Relaxed crystal structures

In2MoO6 (P321), relaxed in r2SCANh:
{"group": "P321", "cell": {"a": 8.85, "c": 4.812}, "sites": [["In", "3e", 0.3739, 0, 0], ["In", "3f", 0.7103, 0, 0.5], ["Mo", "1a", 0, 0, 0], ["Mo", "2d", "1/3", "2/3", 0.5019], ["O", "6g", 0.1237, 0.9195, 0.7784], ["O", "6g", 0.4094, 0.539, 0.7267], ["O", "6g", 0.2384, 0.7768, 0.2775]]}

SrMoO4 (I41/a), relaxed in r2SCANh:
{"group": "I4_1/a", "origin": 2, "cell": {"a": 5.402, "c": 11.96}, "sites": [["Sr", "4a", 0, 0.25, 0.125], ["Mo", "4b", 0, 0.25, 0.625], ["O", "16f", 0.1374, 0.0142, 0.7063]]}

Ba3Mo2O7 (I4/mmm), relaxed in r2SCANh:
{"group": "I4/mmm", "cell": {"a": 4.097, "c": 21.148}, "sites": [["Ba", "2a", 0, 0, 0], ["Ba", "4e", 0, 0, 0.183], ["Mo", "4e", 0, 0, 0.4053], ["O", "2b", 0, 0, 0.5], ["O", "4e", 0, 0, 0.3111], ["O", "8g", 0, 0.5, 0.0946]]}
